Tetragonal Sc2PtAl4Ge2 from first principles

Sc2PtAl4Ge2 was built from Sc2NiAl4Ge2 (I4/mmm; itself a constructed crystal) by replacing Ni by Pt.

How was it computed?
The geometry is from r2SCAN (VASP, 500 eV cutoff) under symmetry constraints. Values from the machine-learned potential PET-OMat-S follow a separate relaxation.

Computing times, on virtual CPUs of a shared Intel Xeon server
Method | k-points | One run
r2SCAN (VASP) | 8×8×8 | not given
r2SCAN (GPAW) | 8×8×8 | 19 min on 8 CPUs
MS-B86bl (VASP) | 8×8×8 | not given
PET-OMat-S | n/a | under 1 s on 1 CPU
One run is the wall time to compute the 9-atom cell from scratch, at fixed geometry with those k-points, plus any analysis of its bands, orbitals and charges, which differs between methods.

The density of states is a broadened average over interpolated bands, and can be 20% or more from the value at the Fermi level itself.

Where are the atoms?
data_Sc2PtAl4Ge2
_symmetry_space_group_name_H-M 'I4/mmm'
_symmetry_Int_Tables_number 139
_cell_length_a 4.124
_cell_length_b 4.124
_cell_length_c 18.918
_cell_angle_alpha 90
_cell_angle_beta 90
_cell_angle_gamma 90
loop_
_atom_site_label
_atom_site_fract_x
_atom_site_fract_y
_atom_site_fract_z
Al1 0 0.5 0.0742
Sc1 0 0 0.1874
Pt1 0 0 0
Ge1 0 0 0.3309

What does the calculation predict?
Property | Method and value
Formation energy (eV/atom) | r2SCAN gives −0.746, PET-OMat-S gives −0.663
Volume per atom (Å³) | r2SCAN gives 17.88, PET-OMat-S gives 18.25
Bulk modulus (GPa) | PET-OMat-S gives 92
Density of states at E_F (states/eV per atom) | r2SCAN gives 0.35

It has no band gap in r2SCAN, and the states at the Fermi level are mainly Sc d.

What is known of its stability?
At 0 K, PET-OMat-S finds no imaginary vibration in a supercell of 36 atoms.